Relaxed structures: amorphous Al38Ge35Hf27 oxide

A learned potential made each cell by melting and quenching, and DFT then relaxed it at 0 K.

A cell of the glass, with its volume free (Al14Ge13Hf10O67), relaxed in r2SCAN+rVV10:
104
Lattice="10.8533 0 0 0 10.8533 0 0 0 10.8533" pbc="T T T"
Al 4.208 6.624 0.025
O 8.626 3.41 0.107
O 6.557 1.267 0.279
O 0.38 4.805 0.345
Hf 9.923 9.111 0.345
O 2.578 6.903 0.397
Al 6.97 3.043 0.541
Hf 6.996 7.974 0.474
O 6.684 5.925 0.571
O 0.39 7.772 0.825
Hf 4.447 0.641 0.915
O 10.842 1.754 0.935
Al 10.238 3.426 0.902
O 4.283 5.394 1.287
Ge 7.662 0.174 1.392
Hf 2.188 5.105 1.424
Al 0.833 0.325 1.47
O 8.238 9.316 1.608
O 2.558 0.552 1.835
O 2.437 3.217 1.819
O 5.938 10.323 1.993
O 6.609 3.765 2.079
Al 5.779 5.42 2.248
O 10.729 9.921 2.237
O 8.011 1.433 2.5
O 6.213 7.476 2.472
O 9.85 3.703 2.62
O 3.854 8.886 2.774
Ge 2.61 1.997 2.99
O 4.343 1.975 3.25
O 1.729 5.575 3.2
Ge 5.581 8.97 3.215
Al 10.57 8.813 3.626
O 1.018 1.895 3.683
Hf 7.814 3.122 3.671
O 5.01 4.996 3.792
O 10.026 7.051 3.884
O 1.308 8.078 3.853
Ge 10.725 3.168 4.058
O 7.919 5.122 4.147
Ge 2.742 8.98 4.105
Ge 4.791 3.397 4.409
Al 0.81 6.321 4.438
O 2.247 10.628 4.456
O 9.375 2.278 4.777
O 5.673 9.646 4.814
O 6.339 2.757 4.91
Ge 8.628 6.503 4.888
O 0.162 4.597 5.019
O 7.688 8.007 4.966
O 9.97 9.637 5.004
O 3.343 3.283 5.382
O 3.451 8.361 5.586
Ge 8.483 9.357 5.879
Ge 1.959 0.125 6.214
O 8.076 0.164 6.198
O 0.71 1.31 6.221
O 1.059 6.557 6.205
Al 4.672 9.531 6.273
O 9.276 6.162 6.508
O 3.746 0.223 6.59
Hf 9.616 1.352 6.732
Al 10.73 4.965 6.8
Al 3.055 4.085 6.933
O 1.35 9.449 6.933
O 9.656 3.37 7.046
O 3.583 5.74 6.983
Hf 2.59 7.333 7.301
O 8.52 8.678 7.488
O 1.368 4.118 7.571
O 4.62 8.677 7.801
O 3.981 3.065 8.099
O 5.815 0.225 8.419
O 10.374 0.269 8.44
O 2.091 0.541 8.53
O 8.226 1.702 8.535
O 7.685 5.167 8.472
Hf 8.848 7.079 8.526
Hf 3.984 1.064 8.592
O 10.206 5.284 8.67
Ge 0.962 9.959 8.67
Hf 8.853 3.584 8.854
O 1.56 6.318 8.943
O 6.855 7.273 9.199
O 10.638 8.494 9.199
O 2.265 8.717 9.202
Al 5.296 9.276 9.325
Al 7.312 0.435 9.419
Ge 0.99 4.518 9.365
O 4.629 5.611 9.476
O 10.719 2.881 9.56
Ge 6.406 5.557 9.632
Al 4.21 3.778 9.747
O 6.094 3.73 10.018
Al 10.435 1.142 10.065
O 6.907 9.672 10.107
O 2.546 4.185 10.177
Ge 1.314 7.564 10.193
O 4.153 10.45 10.209
O 4.142 2.112 10.503
O 8.837 7.511 10.603
O 0.617 10.516 10.626
O 8.861 0.287 10.704
O 5.028 8.116 10.729

A cell of the glass, with its volume free (Al14Ge13Hf10O67), relaxed in r2SCAN+rVV10:
104
Lattice="10.8324 0 0 0 10.8324 0 0 0 10.8324" pbc="T T T"
O 4.501 9.371 0.183
O 7.831 8.699 0.737
O 5.094 1.474 0.807
O 1.535 7.376 0.846
O 8.64 0.808 0.943
Al 4.087 0.005 1.056
O 2.375 0.584 1.102
O 9.332 3.684 1.147
Ge 2.105 5.791 1.112
Ge 8.113 2.431 1.181
O 5.986 7.023 1.304
Ge 0.207 3.363 1.428
O 5.06 3.944 1.422
O 0.92 4.831 1.985
Ge 5.124 5.595 2.054
O 3.477 6.009 2.173
Ge 7.317 7.93 2.209
O 7.086 2.686 2.607
O 0.124 2.203 2.718
O 4.499 0.113 2.836
Hf 4.959 2.153 2.833
O 10.302 8.081 3.017
O 3.104 2.524 3.094
O 8.167 6.666 3.079
O 2.098 9.603 3.134
Hf 1.806 1.017 3.245
O 6.9 9.212 3.291
O 6.05 5.338 3.475
O 10.708 0.03 3.687
Ge 0.507 9.241 3.787
Ge 7.035 4.06 4.2
Ge 9.319 7.278 4.24
O 3.957 7.573 4.207
Hf 3.873 9.566 4.334
O 8.766 3.573 4.401
O 8.088 0.544 4.602
Hf 9.702 1.713 4.571
O 5.662 2.932 4.698
O 2.776 0.385 4.964
O 3.587 4.729 4.967
Ge 7.328 9.862 4.972
O 0.783 1.945 5.167
O 9.999 6.08 5.277
O 8.603 8.559 5.342
Ge 3.474 6.376 5.4
O 0.451 8.733 5.438
O 5.628 9.591 5.422
O 7.253 5.095 5.679
Al 4.513 3.646 5.955
O 1.89 6.841 5.999
O 3.475 9.072 6.322
Hf 9.055 4.391 6.474
O 9.305 2.361 6.591
Al 1.809 8.684 6.563
Hf 1.928 1.344 6.659
Al 0.26 6.572 6.731
O 3.645 2.352 6.771
O 4.522 6.731 6.828
Al 5.164 8.448 6.846
O 6.822 7.548 6.944
O 7.424 10.076 6.952
O 0.008 4.894 7.248
O 5.214 4.449 7.327
Al 6.407 5.785 7.311
Ge 8.364 8.516 7.321
O 1.371 10.356 7.282
O 9.482 7.044 7.595
O 2.468 4.619 7.859
O 0.731 2.264 8.029
O 7.804 4.819 8.039
O 0.98 7.952 7.976
O 9.634 9.753 7.95
O 5.739 1.428 8.203
Al 6.993 0.345 8.312
Al 9.824 1.958 8.312
Al 4.219 2.098 8.451
O 5.022 8.966 8.538
Ge 0.423 9.692 8.68
O 8.505 1.016 8.947
Hf 3.944 5.423 8.852
Hf 0.939 4.188 9.014
O 2.9 1.158 9.131
O 9.695 3.49 9.201
O 5.806 6.373 9.207
O 8.048 8.19 9.152
O 3.12 7.248 9.441
O 4.457 3.475 9.546
Ge 9.49 7.003 9.494
Al 3.581 8.961 9.544
O 0.262 6.085 9.625
Al 8.267 4.371 9.695
O 0.037 0.316 9.783
O 1.915 9.439 9.764
O 6.896 10.205 9.795
Al 1.356 7.577 9.946
Hf 6.247 8.186 10.127
O 10.381 8.502 10.117
Hf 8.833 10.242 10.313
Al 1.625 1.062 10.363
O 2.496 4.928 10.438
O 8.513 5.926 10.446
O 7.194 3.207 10.621
O 0.97 2.727 10.786
Al 5.442 2.991 10.83

A cell of the glass, with its volume free (Al14Ge12Hf10O65), relaxed in r2SCAN+rVV10:
101
Lattice="10.7275 0 0 0 10.7275 0 0 0 10.7275" pbc="T T T"
O 4.69 9.854 0.094
O 9.725 10.438 0.206
O 5.232 1.87 0.558
Al 2.963 4.513 0.594
O 1.798 10.615 0.587
O 0.009 2.752 0.689
O 2.54 2.832 0.766
O 0.329 6.492 0.787
Al 9.268 6.586 0.817
O 5.173 7.499 0.826
Hf 3.281 1.008 1.045
O 4.672 4.52 1.013
Ge 5.803 5.877 1.125
Hf 9.297 1.368 1.234
O 8.598 8.225 1.304
O 8.861 5.144 1.589
O 7.702 2.466 1.88
O 6.906 10.365 1.958
O 2.118 4.936 2.054
Hf 5.246 9.192 2.107
Hf 1.086 3.09 2.395
Al 0.827 6.035 2.421
O 4.491 0.299 2.558
O 6.625 5.913 2.633
O 9.129 0.042 2.85
Hf 6.061 1.615 2.829
Ge 8.214 9.22 2.806
O 2.272 1.492 2.944
O 10.206 2.077 2.972
Hf 8.032 4.254 3.097
O 3.698 8.482 3.077
O 10.667 4.801 3.388
O 1.129 7.328 3.441
O 6.629 8.319 3.446
O 6.114 3.562 3.476
Ge 2.24 8.506 3.982
Al 9.079 1.302 4.219
O 9.195 8.548 4.152
O 1.267 9.926 4.213
Al 6.458 6.696 4.329
O 7.142 1.045 4.423
O 4.352 2.309 4.444
O 1.623 3.281 4.545
O 8.717 3.063 4.643
Ge 2.68 1.874 4.661
O 4.902 5.714 4.731
O 7.71 5.476 4.887
Al 5.084 3.893 4.989
Al 0.483 4.509 5.027
Ge 10.422 9.503 5.066
O 9.862 0.369 5.467
O 2.846 7.91 5.569
Al 4.185 6.79 5.946
O 1.197 5.732 6.002
O 5.772 7.607 6.027
O 6.348 3.11 6.108
Al 6.725 1.122 6.179
O 2.425 1.214 6.242
Hf 8.133 4.055 6.339
O 0.205 8.426 6.313
O 10.164 4.149 6.446
O 7.045 10.13 6.469
O 4.217 4.064 6.686
Al 1.494 7.338 6.705
O 8.163 1.823 7.128
Ge 6.303 8.814 7.224
O 5.297 1.214 7.325
O 3.316 6.484 7.447
Al 5.34 3.021 7.672
Ge 0.479 4.939 7.714
O 7.312 5.151 7.803
O 1.884 3.858 7.888
Ge 2.274 1.016 7.967
O 1.978 10.034 8.125
Ge 3.295 4.876 8.197
O 0.828 6.609 8.262
O 7.489 8.017 8.267
O 4.991 9.347 8.374
O 9.674 10.198 8.407
Ge 8.603 0.866 8.524
O 0.795 1.524 8.882
O 6.36 2.495 9.126
O 4.493 3.949 9.1
O 10.258 4.403 9.083
Ge 7.046 6.312 9.055
O 5.314 6.842 9.138
Hf 5.431 0.628 9.339
O 3.486 1.28 9.26
O 7.35 10.575 9.399
Al 10.592 2.829 9.677
Hf 0.784 10.099 9.723
O 9.025 1.991 9.806
Ge 4.393 8.268 9.813
O 2.498 5.469 9.939
O 10.696 8.296 9.858
Hf 8.761 8.939 9.859
O 8.479 6.828 10
Al 1.292 6.934 9.988
O 2.66 8.121 10.003
Al 5.636 3.472 10.436
O 6.682 5.057 10.506

A cell of the glass, with its volume free (Al14Ge13Hf9O65), relaxed in r2SCAN+rVV10:
101
Lattice="10.7999 0 0 0 10.7999 0 0 0 10.7999" pbc="T T T"
O 8.699 8.68 0.074
Hf 10.133 4.485 0.199
O 3.941 1.042 0.284
Hf 7.675 10.493 0.296
Ge 3.726 4.307 0.599
Ge 10.429 1.224 0.792
O 5.473 3.899 0.783
Ge 9.996 7.685 0.794
O 0.721 8.476 0.783
O 3.439 9.226 0.773
Ge 6.661 5.328 0.901
O 1.287 1.012 1.213
O 9.635 2.772 1.189
O 8.211 4.564 1.191
O 5.959 10.38 1.366
O 0.555 5.302 1.454
O 9.244 0.14 1.608
Hf 5.58 1.693 1.772
O 5.962 6.5 1.907
Al 1.984 8.524 2.032
O 2.929 4.436 2.151
Al 4.303 9.926 2.244
O 3.063 7.051 2.285
O 9.196 7.369 2.336
O 7.38 1.803 2.632
Al 8.521 3.219 2.593
Al 1.726 5.875 2.688
Al 4.661 6.874 3.012
O 2.535 9.873 3.037
O 4.416 0.672 3.126
O 0.937 7.449 3.236
O 4.977 3.129 3.252
O 4.926 8.654 3.388
O 9.816 2.353 3.588
Hf 8.864 0.356 3.654
O 7.715 4.301 3.732
Ge 10.129 8.013 3.694
O 10.217 9.742 3.743
O 7.344 9.97 3.818
O 2.225 2.344 3.856
Ge 3.315 3.761 3.854
Al 2.611 0.564 4.024
O 4.586 5.499 4.134
O 1.944 5.057 4.329
Ge 6.115 9.14 4.646
Hf 6.082 4.185 4.685
O 6.492 7.48 5.05
O 9.587 7.442 5.21
O 1.081 0.639 5.256
Hf 0.05 2.296 5.28
O 9.121 0.939 5.58
O 4.101 3.336 5.624
O 3.405 0.258 5.654
O 6.587 2.402 5.736
Al 1.412 5.352 6.067
O 1.482 7.162 6.08
O 5.852 10.15 6.113
O 4.14 7.837 6.241
Hf 4.929 1.325 6.308
O 1.366 3.549 6.274
O 9.246 3.477 6.261
Al 8.168 2.094 6.417
O 6.179 5.283 6.491
Ge 5.699 7.023 6.567
Al 10.52 7.427 6.65
Al 2.967 3.444 6.98
O 10.702 5.673 6.984
Ge 2.624 8.083 7.055
Hf 1.887 0.502 7.191
O 1.571 9.413 7.19
O 0.169 1.55 7.518
Al 9.391 4.704 7.486
O 3.378 1.91 7.628
O 2.754 5.068 7.591
O 6.617 8.084 7.676
O 5.824 0.86 8.039
O 8.115 5.817 7.982
O 9.725 8.18 7.979
Al 5.989 9.804 8.017
O 8.254 1.861 8.166
O 5.036 6.268 8.315
Ge 6.502 5.182 8.459
O 6.044 3.555 8.698
O 2.502 7.502 8.718
O 4.391 9.592 8.8
Ge 9.995 2.039 8.905
Ge 3.403 6.058 8.928
O 9.615 3.856 9.019
Al 6.705 1.987 9.055
Hf 8.23 7.772 9.068
O 7.267 9.744 9.265
O 2.151 0.325 9.407
O 9.57 0.719 10.058
O 0.509 2.551 10.136
O 6.839 6.028 10.081
Ge 3.574 10.299 10.169
O 2.923 3.305 10.288
O 9.665 6.424 10.352
Al 2.168 1.733 10.607
O 3.612 5.871 10.623
O 6.844 1.541 10.714

A cell of the glass, with its volume free (Al14Ge13Hf10O67), relaxed in r2SCAN+rVV10:
104
Lattice="10.9025 0 0 0 10.9025 0 0 0 10.9025" pbc="T T T"
Hf 3.711 7.968 0.142
O 10.358 5.042 0.397
O 5.914 8.833 0.435
Hf 8.083 2.354 0.535
O 3.315 2.942 0.527
Ge 0.228 8.784 0.543
O 9.258 0.496 0.551
O 1.42 7.492 0.664
O 3.067 9.723 0.738
O 6.567 0.843 0.766
Al 5.118 2.066 0.764
O 9.665 7.728 0.776
Hf 7.486 7.743 1.179
O 1.9 5.143 1.29
O 6.362 3.178 1.483
Al 6.279 10.218 1.534
Ge 9.982 6.132 1.633
O 3.736 6.958 1.84
O 9.068 3.166 2.02
O 0.066 9.713 2.043
Ge 2.942 3.998 2.093
O 7.944 9.648 2.076
O 4.325 1.276 2.15
Al 3.559 10.58 2.15
Ge 9.468 10.615 2.152
O 4.599 4.607 2.256
O 8.425 6.187 2.362
Al 1.968 6.664 2.502
O 6.293 7.273 2.632
O 5.077 9.804 2.779
O 0.204 6.22 2.937
Al 4.857 6.29 3.091
O 2.396 2.738 3.21
Ge 5.973 3.661 3.176
O 9.586 0.865 3.384
O 2.114 8.118 3.501
O 2.707 0.048 3.644
O 2.626 5.161 3.708
Hf 9.33 2.772 3.928
O 7.295 2.693 3.973
O 6.176 5.229 3.977
Al 3.694 1.576 4.091
Hf 7.611 6.649 4.202
O 4.929 2.889 4.397
O 0.168 3.897 4.436
Al 1.833 9.608 4.377
O 4.486 7.237 4.557
O 8.791 4.881 4.73
Al 10.615 5.84 4.725
O 9.588 7.445 4.736
Ge 1.919 3.777 4.802
O 6.972 8.552 4.757
Hf 5.007 9.342 4.806
O 5.207 0.483 5.043
O 0.253 9.889 4.992
O 1.261 6.577 5.308
Al 2.89 7.333 5.321
O 2.762 2.291 5.576
O 3.112 9.143 5.574
O 8.626 1.67 5.728
Hf 6.45 1.973 5.743
Ge 10.27 8.712 5.879
O 7.521 6.62 6.331
O 10.278 5.563 6.508
O 1.946 4.329 6.566
Ge 8.585 4.96 6.627
Ge 7.397 8.438 6.55
O 8.807 9.449 6.577
O 7.04 3.947 6.676
O 5.76 9.16 6.802
O 3.118 6.771 7.085
O 4.918 2.237 7.222
Al 3.194 3.141 7.183
O 0.28 8.122 7.237
Hf 1.098 6.319 7.354
Ge 8.94 1.706 7.478
O 9.528 3.401 7.578
O 7.205 1.617 7.843
O 4.077 4.331 8.194
O 10.038 0.602 8.291
O 8.602 5.633 8.4
Hf 6.1 3.62 8.515
Al 4.064 6.148 8.483
O 7.247 8.293 8.528
O 2.845 1.933 8.622
O 5.884 5.695 8.569
Al 5.539 9.102 8.567
Al 4.525 1.229 8.67
Ge 7.286 6.596 9.028
O 0.261 5.95 9.149
O 4.836 10.545 9.055
O 4.624 7.791 9.202
Hf 9.857 4.284 9.455
O 1.179 3.857 9.769
O 5.265 2.285 9.887
O 7.704 3.688 9.909
O 2.92 6.262 9.897
Ge 10.497 0.644 10.042
O 10.875 9.745 10.043
O 9.787 2.379 10.138
Ge 2.12 2.467 10.171
Al 1.395 5.562 10.507
O 1.193 1.1 10.71
O 7.39 6.39 10.715

A cell of the glass, with its volume free (Al14Ge13Hf10O67), relaxed in r2SCAN+rVV10:
104
Lattice="10.9289 0 0 0 10.9289 0 0 0 10.9289" pbc="T T T"
O 5.78 1.865 0.149
O 6.968 7.512 0.124
Ge 9.086 0.032 0.285
Hf 10.424 8.175 0.337
O 5.054 9.329 0.746
O 7.596 0.206 1.242
O 1.349 8.264 1.28
O 10.362 10.45 1.354
Ge 6.933 1.828 1.465
O 8.006 3.168 1.482
Ge 0.924 3.247 1.59
O 2.397 2.31 1.651
O 5.75 6.307 1.79
O 8.931 7.939 1.848
O 4.466 3.796 1.885
Ge 7.147 7.43 1.915
O 4.195 0.405 1.989
O 10.564 2.214 2.182
O 0.807 4.764 2.395
Ge 4.8 9.683 2.45
Al 9.061 2.911 2.819
O 6.399 8.819 2.783
Ge 4.954 5.117 2.866
O 1.831 10.671 2.898
O 3.509 8.589 2.968
Al 1.623 8.882 3.002
Ge 2.818 1.252 3.055
O 6.385 1.908 3.114
Hf 10.81 0.429 3.369
O 10.815 9.289 3.512
O 3.561 5.764 3.631
Al 9.386 8.201 3.559
O 9.22 4.411 3.717
Al 10.814 5.222 3.767
O 7.647 7.025 3.761
O 8.936 1.497 3.871
O 6.158 4.68 4.033
O 10.3 6.862 4.122
O 1.349 1.727 4.2
O 5.311 10.261 4.216
Al 3.484 7.342 4.274
Ge 5.531 1.096 4.362
O 3.92 1.749 4.376
O 1.822 7.825 4.54
O 8.562 9.214 4.798
Hf 7.759 5.243 4.926
Hf 6.593 8.629 4.894
O 0.625 5.251 5.332
O 4.861 7.643 5.306
O 10.525 0.319 5.473
Al 0.55 7.063 5.557
O 6.605 1.064 5.746
Hf 8.732 1.691 5.896
O 10.24 2.986 5.99
O 7.536 3.518 5.989
Al 9.667 9.803 6.065
Hf 1.065 1.825 6.397
O 6.962 6.758 6.369
O 10.59 8.42 6.534
O 9.294 5.648 6.576
Al 10.725 4.499 6.773
O 6.256 9.301 6.784
O 2.931 1.533 6.995
O 8.551 10.764 7.01
O 1.461 3.798 7.147
O 4.393 5.777 7.218
O 1.332 6.775 7.218
Ge 5.19 7.357 7.219
O 1.621 9.891 7.545
O 3.698 8.263 7.611
Hf 6.639 0.137 7.652
Al 6.989 3.381 7.692
Ge 8.082 6.261 7.76
Hf 2.624 5.231 7.925
Al 0.814 8.339 7.905
O 0.044 1.417 7.998
O 8.204 2.114 7.99
O 5.67 2.21 8.025
Ge 3.199 9.793 8.22
O 4.549 0.015 8.258
Ge 3.891 2.026 8.326
O 7.312 4.888 8.457
O 8.644 7.634 8.624
O 10.183 4.118 8.665
Al 9.777 2.269 8.898
O 3.541 3.686 8.911
O 5.999 7.45 8.865
O 6.637 10.191 9.512
O 1.655 5.604 9.617
Al 7.432 8.517 9.63
O 0.856 8.273 9.687
O 3.596 1.523 10.028
Ge 0.105 4.962 10.032
O 3.128 9.718 10.016
O 9.3 1.485 10.357
O 5.422 4.868 10.412
O 8.984 9.382 10.351
Al 5.394 6.617 10.508
Hf 4.882 10.871 10.526
O 3.722 7.064 10.624
Al 2.436 8.172 10.718
O 0.52 3.455 10.842
Hf 4.363 3.388 10.905
O 10.173 6.224 10.881
